Relaxed structures: Hf on In2AsP(110)

The contact is strained to fit the semiconductor's face, in one or more orientations, and the learned potential PET-MAD chose the terminations. DFT then relaxed each cell, with the semiconductor's middle held.

A periodic cell with two interfaces (As25Hf76In48P31), relaxed in r2SCAN:
180
Lattice="8.4958 0 0 0 12.0019 0 -2.9609 -1.8514 43.0058" pbc="T T T"
In 0 0.047 1.062
In 4.248 0.047 1.062
P 2.124 1.5 1.062
P 6.372 1.5 1.062
In 0 6.048 1.062
In 4.248 6.048 1.062
P 2.124 7.501 1.062
P 6.372 7.501 1.062
In 2.124 2.953 3.186
In 6.372 2.953 3.186
As 0 4.501 3.186
As 4.248 4.501 3.186
In 2.124 8.954 3.186
In 6.372 8.954 3.186
As 0 10.502 3.186
As 4.248 10.502 3.186
In 0 0.047 5.309
In 4.248 0.047 5.309
P 2.124 1.5 5.309
P 6.372 1.5 5.309
In 0 6.048 5.309
In 4.248 6.048 5.309
P 2.124 7.501 5.309
P 6.372 7.501 5.309
As -0.037 4.396 7.326
As 4.207 4.38 7.28
In 6.353 9.08 7.34
In 2.08 2.85 7.507
In 6.322 2.859 7.519
In 2.173 9.024 7.452
As 0.019 10.553 7.515
As 4.25 10.629 7.547
In 0.114 6.128 9.234
In 4.274 6.036 9.257
P 6.409 7.47 9.33
P 2.235 7.509 9.634
P 2.012 1.479 9.687
P 6.318 1.565 9.746
In -0.118 -0.012 9.771
In 4.144 0.006 9.904
As 4.469 4.107 11.044
As 0.059 4.785 11.464
In 6.276 8.784 11.458
In 2.111 2.964 11.84
Hf 6.709 2.966 12.009
In 2.154 6.699 12.209
In 3.632 10.34 12.306
In 7.509 11.295 12.395
In 0.925 9.153 13.284
In 4.5 0.864 13.367
As 0.218 1.693 13.428
P 5.276 7.155 13.393
Hf 4.172 4.827 13.504
Hf -0.669 6.424 13.545
P 6.507 4.293 14.177
Hf 5.878 9.447 14.343
Hf 2.466 2.53 15.16
Hf -0.629 0.017 15.356
Hf 2.383 6.891 15.388
Hf 2.904 10.449 15.374
Hf 5.326 2.553 15.637
Hf -0.334 3.129 15.69
Hf 5.91 6.276 15.778
In -0.038 9.049 15.932
As 5.275 -0.286 16.017
As 0.029 5.8 16.129
P 3.635 4.751 16.183
P 4.307 8.373 16.266
P 1.645 0.417 16.417
Hf 5.828 9.715 17.892
Hf 3.522 0.122 18.133
Hf 6.499 1.136 18.143
Hf 1.731 5.199 18.104
Hf 2.517 8.669 18.197
Hf 0.464 10.893 18.222
Hf 0.984 2.114 18.31
Hf 4.191 3.249 18.326
Hf 7.146 4.312 18.276
Hf 4.601 6.484 18.258
Hf -0.485 7.429 18.363
Hf 6.886 -0.836 20.526
Hf 3.859 10.146 20.527
Hf 6.014 7.946 20.606
Hf 1.512 0.222 20.706
Hf 4.565 1.338 20.695
Hf -0.912 2.467 20.694
Hf 2.271 3.613 20.665
Hf 5.377 4.75 20.713
Hf -0.056 5.633 20.721
Hf 2.886 6.78 20.664
Hf 0.699 9.066 20.683
Hf 6.449 0.957 23.109
Hf 1.038 2.121 23.075
Hf 4.136 3.215 23.106
Hf 2.603 8.739 23.114
Hf 5.656 9.79 23.1
Hf 3.354 -0.141 23.153
Hf -1.299 4.305 23.183
Hf 1.822 5.402 23.19
Hf 4.931 6.557 23.203
Hf -0.47 7.595 23.151
Hf 0.201 10.799 23.167
Hf -1.715 -0.814 25.649
Hf 1.416 0.316 25.556
Hf 4.578 1.362 25.557
Hf -0.876 2.433 25.559
Hf 2.196 3.462 25.555
Hf 5.199 4.54 25.606
Hf 3.022 6.929 25.602
Hf 6.287 8.094 25.617
Hf -0.171 5.752 25.676
Hf 3.807 9.956 25.684
Hf 0.772 8.933 25.753
Hf 3.222 -0.017 27.93
Hf 5.026 6.58 27.87
Hf 0.226 -1.078 27.999
Hf 0.943 2.26 27.996
Hf 3.99 3.016 28.033
Hf -1.415 4.229 27.996
Hf 1.954 5.387 27.964
Hf 6.464 1.149 28.106
Hf -0.311 7.401 28.321
Hf 2.499 8.579 28.399
Hf 5.798 10.026 28.376
P 6.197 7.947 29.749
P 3.737 10.375 29.837
P 3.511 6.35 29.906
P 2.463 1.57 29.953
As 0.28 4.682 30.077
P -1.212 -0.45 30.221
As 5.688 3.064 30.16
Hf 1.521 -0.78 30.73
Hf 4.792 0.546 30.688
Hf 6.112 5.631 30.749
Hf -0.202 2.007 30.831
Hf 2.998 3.938 30.777
Hf 1.337 6.875 31.141
Hf -0.773 9.188 31.224
Hf 4.232 8.456 31.28
As 1.75 9.107 32.663
P 1.053 0.583 32.82
Hf -1.344 -0.111 32.967
In 3.831 5.8 33.028
Hf 3.419 -0.731 33.141
In 5.051 2.339 33.132
In 1.808 2.974 33.238
As 5.777 9.529 33.175
In -1.419 6.739 33.275
P -0.816 -0.293 35.525
In 5.539 4.024 35.454
In 1.266 10.116 35.452
P 3.4 -0.316 35.599
In 1.282 4.256 35.592
P 3.474 5.628 35.606
P -0.912 5.666 35.569
In 5.572 10.315 35.753
In -0.837 1.101 37.697
In 3.411 1.101 37.697
As 1.287 2.65 37.697
As 5.535 2.65 37.697
In -0.837 7.102 37.697
In 3.411 7.102 37.697
As 1.287 8.651 37.697
As 5.535 8.651 37.697
P -0.837 -0.351 39.82
P 3.411 -0.351 39.82
In 1.287 4.197 39.82
In 5.535 4.197 39.82
P -0.837 5.65 39.82
P 3.411 5.65 39.82
In 1.287 10.198 39.82
In 5.535 10.198 39.82
In -0.837 1.101 41.944
In 3.411 1.101 41.944
As 1.287 2.65 41.944
As 5.535 2.65 41.944
In -0.837 7.102 41.944
In 3.411 7.102 41.944
As 1.287 8.651 41.944
As 5.535 8.651 41.944
